Relaxed point defects in Ba3Ge4Se (I4/mcm)

Each is one defect in a periodic cell, named by the atoms that it adds and removes. Nearby atoms may have rearranged, and its site needn't be the most stable one. Unless it was free, the lattice is the bulk crystal's, which may come from another functional.

One Se vacancy (Ba24Ge32Se7, net moment 0.8 μB), relaxed in r2SCAN+rVV10:
63
Lattice="-8.7898 -8.7898 0 0 -17.5796 0 -17.5796 -17.5796 12.758" pbc="T T T"
Ba -7.187 -23.522 0
Ba -5.954 -19.135 0
Ba -2.848 -15.977 0
Ba -7.235 -14.744 0
Se -4.395 -13.185 0
Ba -1.555 -11.626 0
Ba -5.942 -10.393 0
Se 0 -8.79 0
Ba -2.836 -7.235 0
Se -4.395 -4.395 0
Ba -1.603 -2.848 0
Ge -9.69 -22.949 2.314
Ge -7.849 -21.063 2.328
Ge -3.421 -18.48 2.314
Ge -5.307 -16.639 2.328
Ge -9.731 -14.097 2.328
Ge -7.889 -12.21 2.314
Ge -3.483 -9.731 2.328
Ge -5.369 -7.889 2.314
Ba -13.185 -21.975 3.192
Ba -8.79 -17.58 3.183
Ba -13.185 -13.185 3.192
Ba -8.79 -8.79 3.225
Ge -14.086 -27.309 4.011
Ge -12.247 -25.429 4.04
Ge -7.85 -22.912 4.04
Ge -9.73 -21.073 4.011
Ge -14.123 -18.52 4.04
Ge -12.283 -16.64 4.011
Ge -7.85 -14.086 4.011
Ge -9.73 -12.247 4.04
Ba -16.014 -29.207 6.379
Ba -11.626 -27.938 6.379
Ba -14.742 -24.804 6.379
Ba -10.359 -23.534 6.379
Se -13.185 -21.975 6.379
Ba -16.011 -20.416 6.379
Ba -11.628 -19.145 6.379
Se -8.79 -17.58 6.379
Ba -14.744 -16.011 6.379
Ba -10.355 -14.742 6.379
Se -13.185 -13.185 6.379
Se -8.79 -8.79 6.379
Ge -16.639 -31.702 8.718
Ge -18.519 -29.863 8.747
Ge -14.086 -27.309 8.747
Ge -12.247 -25.429 8.718
Ge -16.64 -22.876 8.747
Ge -18.52 -21.037 8.718
Ge -14.123 -18.52 8.718
Ge -12.283 -16.64 8.747
Ba -17.58 -17.58 9.533
Ba -17.58 -26.369 9.575
Ba -13.185 -21.975 9.566
Ba -13.185 -13.185 9.566
Ge -21 -36.06 10.444
Ge -22.886 -34.218 10.43
Ge -18.48 -31.739 10.444
Ge -16.639 -29.853 10.43
Ge -21.063 -27.31 10.43
Ge -22.949 -25.469 10.444
Ge -18.52 -22.886 10.43
Ge -16.679 -21 10.444
